Relaxed structures: P42/n Nb3Si(100) on P63/mmc Ru(10-11)

1 cell of Nb3Si(100) on 4 of Ru(10-11), with [001] along [1-210]; the film is strained by +4.0% and −4.7% in the plane and +1.2% along its normal. The learned potential PET-MAD placed the film on the substrate, for up to three pairs of terminations. DFT then relaxed up to 6 Å on each side of the interface, with the rest of the substrate held and the rest of the film rigid, and the same atoms of each slab alone.

The interface (36 Nb, 48 Ru and 12 Si atoms), relaxed in r2SCAN+rVV10:
96
Lattice="-5.3983 0 0 0 -9.7305 0 0 0 40.32" pbc="T T F"
Ru -2.7 -5.038 6.961
Ru -0.001 -5.038 6.961
Ru -4.05 -0.173 6.961
Ru -1.351 -0.173 6.961
Ru -4.049 -7.259 7.245
Ru -1.35 -7.259 7.245
Ru -2.699 -2.393 7.245
Ru 0 -2.393 7.245
Ru -2.701 -8.813 8.917
Ru -0.002 -8.813 8.917
Ru -4.051 -3.947 8.917
Ru -1.352 -3.947 8.917
Ru -2.7 -6.187 9.221
Ru 0 -6.187 9.221
Ru -4.049 -1.321 9.221
Ru -1.35 -1.321 9.221
Ru -4.049 -7.674 10.97
Ru -1.35 -7.674 10.97
Ru -2.7 -2.808 10.97
Ru -0.001 -2.808 10.97
Ru -4.049 -5.054 11.307
Ru -1.35 -5.054 11.307
Ru -2.7 -0.189 11.307
Ru 0 -0.189 11.307
Ru -5.393 -6.523 13.009
Ru -2.701 -6.522 13.002
Ru -4.042 -1.69 13.004
Ru -1.345 -1.687 13.004
Ru -4.039 -8.77 13.325
Ru -1.352 -8.767 13.324
Ru -2.696 -3.923 13.348
Ru -5.386 -3.92 13.389
Ru -5.383 -0.574 14.95
Ru -2.686 -0.537 15.015
Ru -4.035 -5.381 15.133
Ru -1.361 -5.348 15.099
Ru -5.39 -7.575 15.362
Ru -2.699 -7.602 15.351
Ru -4.002 -2.82 15.458
Ru -1.387 -2.817 15.482
Ru -1.283 -9.133 16.945
Ru -4.04 -9.125 16.952
Ru -0.029 -4.298 17.248
Ru -2.706 -4.278 17.33
Ru -5.374 -1.693 17.275
Ru -1.373 -6.571 17.369
Ru -4.136 -6.583 17.547
Ru -2.644 -1.531 17.531
Nb -2.532 -8.395 19.028
Si -3.978 -2.725 19.068
Nb -5.271 -0.211 19.145
Nb -1.248 -2.968 19.451
Nb -0.89 -5.812 19.692
Si -3.7 -6.312 19.932
Nb -2.578 -0.712 20.73
Nb -5.136 -8.355 20.997
Nb -3.403 -4.14 21.158
Si -0.73 -4.169 21.74
Nb -5.077 -1.68 21.654
Nb -2.291 -7.31 21.907
Nb -4.777 -6.193 22.67
Si -1.159 -9.572 22.774
Nb -2.169 -2.375 22.932
Nb -3.807 -9.475 23.358
Nb -1.997 -5.191 23.842
Nb -4.757 -3.426 23.937
Si -3.377 -7.271 24.555
Nb -0.716 -7.82 24.722
Nb -0.709 -0.977 25.016
Si -3.377 -1.525 25.187
Nb -4.714 -5.363 25.769
Nb -2 -3.589 25.871
Nb -3.69 -9.043 26.414
Nb -2.117 -6.483 26.807
Si -1.003 -9.014 26.999
Nb -4.806 -2.514 27.083
Nb -2.288 -1.419 27.823
Si -0.69 -4.655 27.906
Nb -4.976 -7.182 28.103
Nb -3.393 -4.593 28.508
Nb -5.069 -0.387 29.003
Nb -2.383 -8.271 29.128
Si -3.645 -2.424 29.8
Nb -0.92 -2.987 29.954
Nb -1.044 -5.803 30.208
Si -3.793 -6.362 30.309
Nb -5.067 -8.492 30.919
Nb -2.308 -0.406 30.89
Nb -3.454 -4.251 31.648
Nb -4.94 -1.569 31.956
Nb -2.334 -7.369 32.128
Si -0.742 -4.205 32.366
Nb -4.986 -6.711 32.759
Nb -2.177 -2.012 32.884
Si -0.916 -9.341 33.222
Nb -3.617 -9.285 33.438

The strained slab of P42/n Nb3Si(100) alone (36 Nb and 12 Si atoms), relaxed in r2SCAN+rVV10:
48
Lattice="-5.3983 0 0 0 -9.7305 0 0 0 28" pbc="T T F"
Nb -5.318 -0.562 6.764
Nb -2.353 -8.202 6.896
Si -3.553 -2.436 6.984
Nb -0.815 -2.875 7.311
Si -3.808 -6.283 7.747
Nb -1.106 -5.853 7.788
Nb -2.404 -0.471 8.409
Nb -5.062 -8.431 8.481
Nb -3.318 -4.105 8.947
Nb -4.959 -1.589 9.379
Si -0.615 -4.071 9.568
Nb -2.271 -7.329 9.667
Nb -4.788 -6.215 10.432
Si -0.99 -9.479 10.521
Nb -2.092 -2.292 10.705
Nb -3.684 -9.445 11.097
Nb -1.971 -5.152 11.592
Nb -4.678 -3.395 11.713
Si -3.348 -7.226 12.325
Nb -0.686 -7.775 12.493
Nb -0.68 -0.932 12.787
Si -3.348 -1.48 12.958
Nb -4.684 -5.318 13.539
Nb -1.97 -3.544 13.641
Nb -3.66 -8.997 14.185
Nb -2.088 -6.437 14.577
Si -0.973 -8.968 14.77
Nb -4.776 -2.468 14.853
Nb -2.258 -1.373 15.593
Si -0.66 -4.609 15.677
Nb -4.947 -7.136 15.873
Nb -3.363 -4.547 16.279
Nb -5.039 -0.341 16.773
Nb -2.354 -8.225 16.898
Si -3.615 -2.379 17.57
Nb -0.891 -2.941 17.725
Nb -1.015 -5.757 17.979
Si -3.763 -6.316 18.079
Nb -5.037 -8.447 18.69
Nb -2.279 -0.361 18.661
Nb -3.424 -4.205 19.419
Nb -4.91 -1.524 19.727
Nb -2.304 -7.323 19.898
Si -0.712 -4.16 20.136
Nb -4.956 -6.666 20.529
Nb -2.147 -1.967 20.654
Si -0.887 -9.296 20.992
Nb -3.587 -9.239 21.209

The interface (36 Nb, 48 Ru and 12 Si atoms), relaxed in r2SCAN+rVV10:
96
Lattice="-5.3983 0 0 0 -9.7305 0 0 0 40.32" pbc="T T F"
Ru -2.7 -5.038 7.091
Ru -0.001 -5.038 7.091
Ru -4.05 -0.173 7.091
Ru -1.351 -0.173 7.091
Ru -4.049 -7.259 7.375
Ru -1.35 -7.259 7.375
Ru -2.699 -2.393 7.375
Ru 0 -2.393 7.375
Ru -2.701 -8.813 9.047
Ru -0.002 -8.813 9.047
Ru -4.051 -3.947 9.047
Ru -1.352 -3.947 9.047
Ru -2.7 -6.187 9.351
Ru 0 -6.187 9.351
Ru -4.049 -1.321 9.351
Ru -1.35 -1.321 9.351
Ru -4.049 -7.674 11.101
Ru -1.35 -7.674 11.101
Ru -2.7 -2.808 11.101
Ru -0.001 -2.808 11.101
Ru -4.049 -5.054 11.438
Ru -1.35 -5.054 11.438
Ru -2.7 -0.189 11.438
Ru 0 -0.189 11.438
Ru -2.7 -6.538 13.146
Ru -0.003 -6.547 13.132
Ru -4.046 -1.678 13.129
Ru -1.349 -1.664 13.136
Ru -4.054 -8.766 13.49
Ru -1.348 -8.764 13.484
Ru -2.693 -3.919 13.468
Ru -0.007 -3.928 13.464
Ru -4.063 -5.43 15.155
Ru -1.345 -5.414 15.207
Ru -5.389 -0.503 15.197
Ru -2.699 -0.494 15.193
Ru -0.024 -7.661 15.547
Ru -4.03 -2.797 15.48
Ru -1.315 -2.776 15.519
Ru -2.728 -7.63 15.58
Ru -2.708 -4.36 17.167
Ru -5.379 -4.342 17.223
Ru -4.055 -9.145 17.334
Ru -1.373 -9.118 17.254
Ru -5.324 -1.703 17.457
Ru -2.687 -1.665 17.479
Ru -4.097 -6.547 17.598
Ru -1.315 -6.547 17.718
Si -4.134 -3.2 19.079
Nb -1.462 -3.151 19.085
Nb -0.444 -0.32 19.508
Si -4.404 -7.854 19.712
Nb -2.937 -5.618 19.662
Nb -3.163 -0.762 19.871
Nb -0.208 -5.203 20.164
Nb -1.711 -7.843 20.504
Nb -0.189 -2.272 21.386
Nb -2.966 -3.8 21.501
Si -1.586 -0.18 21.959
Nb -4.309 -9.279 22.101
Nb -4.36 -6.52 22.306
Si -1.675 -5.93 22.347
Nb -2.949 -2.006 23.211
Nb -0.224 -3.926 23.294
Nb -1.906 -8.089 23.731
Nb -0.337 -0.962 24.181
Si -4.621 -8.162 24.374
Nb -3.026 -4.931 24.457
Nb -0.508 -6.027 25.198
Si -4.308 -2.79 25.281
Nb -3.196 -0.263 25.478
Nb -1.619 -2.83 25.865
Nb -3.312 -7.102 26.411
Nb -0.6 -8.873 26.511
Si -1.935 -5.038 27.094
Nb -4.597 -4.487 27.26
Nb -4.601 -1.604 27.562
Si -1.933 -1.054 27.724
Nb -0.597 -6.944 28.31
Nb -3.307 -8.708 28.437
Nb -1.597 -3.259 28.925
Nb -3.181 -5.831 29.338
Si -4.292 -3.303 29.512
Nb -0.494 -0.053 29.621
Nb -3.009 -1.155 30.359
Si -4.648 -7.625 30.458
Nb -0.329 -5.152 30.614
Nb -1.943 -7.691 31.083
Nb -0.244 -2.244 31.519
Nb -2.908 -4.034 31.617
Nb -4.214 -9.401 32.254
Si -1.515 -0.108 32.351
Nb -4.449 -6.36 32.7
Si -1.682 -5.988 32.982
Nb -2.95 -2.078 33.139
Nb -0.106 -3.988 33.261

The strained slab of P42/n Nb3Si(100) alone (36 Nb and 12 Si atoms), relaxed in r2SCAN+rVV10:
48
Lattice="-5.3983 0 0 0 -9.7305 0 0 0 28" pbc="T T F"
Nb -1.66 -3.117 6.793
Si -4.368 -3.123 6.976
Nb -3.143 -5.524 7.226
Nb -0.358 -0.525 7.414
Si -4.52 -7.734 7.861
Nb -3.007 -1.091 8.087
Nb -0.307 -5.08 8.284
Nb -1.813 -7.718 8.559
Nb -2.965 -3.92 9.285
Nb -0.227 -2.28 9.281
Si -1.51 -0.129 9.885
Nb -4.254 -9.32 10.036
Nb -4.354 -6.495 10.271
Si -1.63 -5.926 10.437
Nb -2.908 -2.064 11.09
Nb -0.201 -3.888 11.232
Nb -1.899 -8.112 11.702
Nb -0.322 -0.95 12.124
Si -4.606 -8.149 12.317
Nb -3.01 -4.919 12.4
Nb -0.493 -6.014 13.141
Si -4.293 -2.778 13.224
Nb -3.181 -0.251 13.421
Nb -1.603 -2.817 13.808
Nb -3.297 -7.089 14.354
Nb -0.584 -8.861 14.454
Si -1.919 -5.026 15.037
Nb -4.582 -4.474 15.203
Nb -4.586 -1.592 15.505
Si -1.918 -1.042 15.667
Nb -0.582 -6.932 16.253
Nb -3.292 -8.695 16.38
Nb -1.581 -3.247 16.869
Nb -3.166 -5.819 17.281
Si -4.277 -3.291 17.454
Nb -0.479 -0.041 17.564
Nb -2.994 -1.143 18.302
Si -4.633 -7.612 18.401
Nb -0.314 -5.139 18.557
Nb -1.928 -7.679 19.026
Nb -0.229 -2.231 19.462
Nb -2.893 -4.021 19.56
Nb -4.199 -9.388 20.197
Si -1.5 -0.096 20.294
Nb -4.434 -6.347 20.643
Si -1.667 -5.976 20.925
Nb -2.935 -2.065 21.082
Nb -0.091 -3.976 21.204

The interface (36 Nb, 48 Ru and 12 Si atoms), relaxed in r2SCAN+rVV10:
96
Lattice="-5.3983 0 0 0 -9.7305 0 0 0 40.32" pbc="T T F"
Ru -2.7 -5.038 6.901
Ru -0.001 -5.038 6.901
Ru -4.05 -0.173 6.901
Ru -1.351 -0.173 6.901
Ru -4.049 -7.259 7.185
Ru -1.35 -7.259 7.185
Ru -2.699 -2.393 7.185
Ru 0 -2.393 7.185
Ru -2.701 -8.813 8.857
Ru -0.002 -8.813 8.857
Ru -4.051 -3.947 8.857
Ru -1.352 -3.947 8.857
Ru -2.7 -6.187 9.161
Ru 0 -6.187 9.161
Ru -4.049 -1.321 9.161
Ru -1.35 -1.321 9.161
Ru -4.049 -7.674 10.911
Ru -1.35 -7.674 10.911
Ru -2.7 -2.808 10.911
Ru -0.001 -2.808 10.911
Ru -4.049 -5.054 11.247
Ru -1.35 -5.054 11.247
Ru -2.7 -0.189 11.247
Ru 0 -0.189 11.247
Ru -2.699 -6.552 12.922
Ru -0.005 -6.538 12.941
Ru -4.046 -1.668 12.956
Ru -1.35 -1.681 12.97
Ru -4.058 -8.777 13.284
Ru -1.35 -8.79 13.289
Ru -5.391 -3.912 13.286
Ru -2.706 -3.92 13.289
Ru -4.037 -5.414 14.963
Ru -1.373 -5.399 14.962
Ru -5.387 -0.52 15.031
Ru -2.711 -0.538 14.974
Ru -2.707 -7.691 15.317
Ru -0.013 -7.669 15.341
Ru -4.033 -2.77 15.363
Ru -1.352 -2.744 15.389
Ru -5.387 -4.331 16.931
Ru -2.761 -4.333 17.039
Ru -4.038 -9.15 17.105
Ru -1.345 -9.133 17.083
Ru -4.037 -6.614 17.327
Ru -1.433 -6.58 17.317
Ru -5.386 -1.62 17.434
Ru -2.668 -1.6 17.391
Si -1.3 -3.271 18.636
Nb -5.359 -5.532 19.215
Nb -3.927 -3.066 19.177
Nb -0.278 -8.289 19.353
Si -3.853 -0.463 19.645
Nb -2.7 -6.245 19.723
Nb -1.225 -1.122 20.139
Nb -1.374 -3.958 21.091
Si -4.077 -4.538 21.213
Nb -2.701 -8.456 21.494
Nb -0.041 -6.686 21.693
Nb -3.717 -2.115 21.989
Nb -5.271 -9.473 22.371
Si -0.975 -2.111 22.699
Nb -2.606 -5.6 22.929
Nb -5.136 -4.3 23.634
Si -1.344 -7.746 23.653
Nb -2.463 -0.427 23.838
Nb -4.013 -7.625 24.229
Nb -2.32 -3.35 24.772
Nb -5.031 -1.577 24.872
Si -3.698 -5.414 25.455
Nb -1.036 -5.963 25.623
Nb -1.03 -8.851 25.916
Si -3.698 -9.399 26.088
Nb -5.035 -3.506 26.669
Nb -2.32 -1.732 26.771
Nb -4.01 -7.186 27.314
Nb -2.438 -4.626 27.707
Si -1.323 -7.157 27.899
Nb -5.126 -0.656 27.983
Nb -2.613 -9.287 28.702
Si -1.011 -2.813 28.816
Nb -5.298 -5.319 29.017
Nb -3.738 -2.76 29.425
Nb -5.396 -8.198 29.922
Nb -2.702 -6.46 30.028
Si -4.033 -0.545 30.619
Nb -1.267 -1.09 30.745
Nb -1.277 -3.935 31.186
Si -3.987 -4.51 31.278
Nb -2.623 -8.483 31.859
Nb -0.03 -6.598 31.901
Nb -3.858 -2.26 32.504
Nb -5.326 -9.39 32.71
Nb -2.678 -5.973 32.968
Si -1.082 -2.12 33.166
Nb -5.378 -4.538 33.499

The strained slab of P42/n Nb3Si(100) alone (36 Nb and 12 Si atoms), relaxed in r2SCAN+rVV10:
48
Lattice="-5.3983 0 0 0 -9.7305 0 0 0 28.8" pbc="T T F"
Si -1.245 -3.157 6.891
Nb -0.124 -5.545 7.409
Nb -3.993 -3.009 7.56
Nb -0.312 -8.389 8.211
Nb -2.698 -6.411 8.291
Si -3.973 -0.625 8.532
Nb -1.219 -1.234 8.717
Nb -1.466 -4.069 9.329
Si -4.175 -4.63 9.448
Nb -2.76 -8.479 9.941
Nb -0.103 -6.721 10.107
Nb -3.798 -2.359 10.514
Nb -5.345 -9.609 10.918
Si -1.072 -2.3 11.14
Nb -2.705 -5.645 11.295
Nb -5.215 -4.462 12.009
Si -1.411 -7.796 12.092
Nb -2.517 -0.54 12.28
Nb -4.09 -7.717 12.659
Nb -2.396 -3.442 13.203
Nb -5.107 -1.67 13.303
Si -3.774 -5.507 13.886
Nb -1.112 -6.056 14.053
Nb -1.106 -8.944 14.347
Si -3.774 -9.491 14.518
Nb -5.111 -3.599 15.1
Nb -2.396 -1.825 15.201
Nb -4.086 -7.278 15.745
Nb -2.514 -4.718 16.137
Si -1.399 -7.249 16.33
Nb -5.202 -0.749 16.413
Nb -2.689 -9.38 17.133
Si -1.087 -2.906 17.247
Nb -5.374 -5.411 17.447
Nb -3.814 -2.853 17.856
Nb -0.074 -8.29 18.353
Nb -2.778 -6.552 18.459
Si -4.109 -0.637 19.05
Nb -1.343 -1.183 19.176
Nb -1.353 -4.028 19.617
Si -4.063 -4.603 19.709
Nb -2.699 -8.575 20.29
Nb -0.107 -6.69 20.331
Nb -3.934 -2.353 20.934
Nb -0.004 -9.483 21.14
Nb -2.754 -6.065 21.398
Si -1.158 -2.213 21.597
Nb -0.056 -4.631 21.93
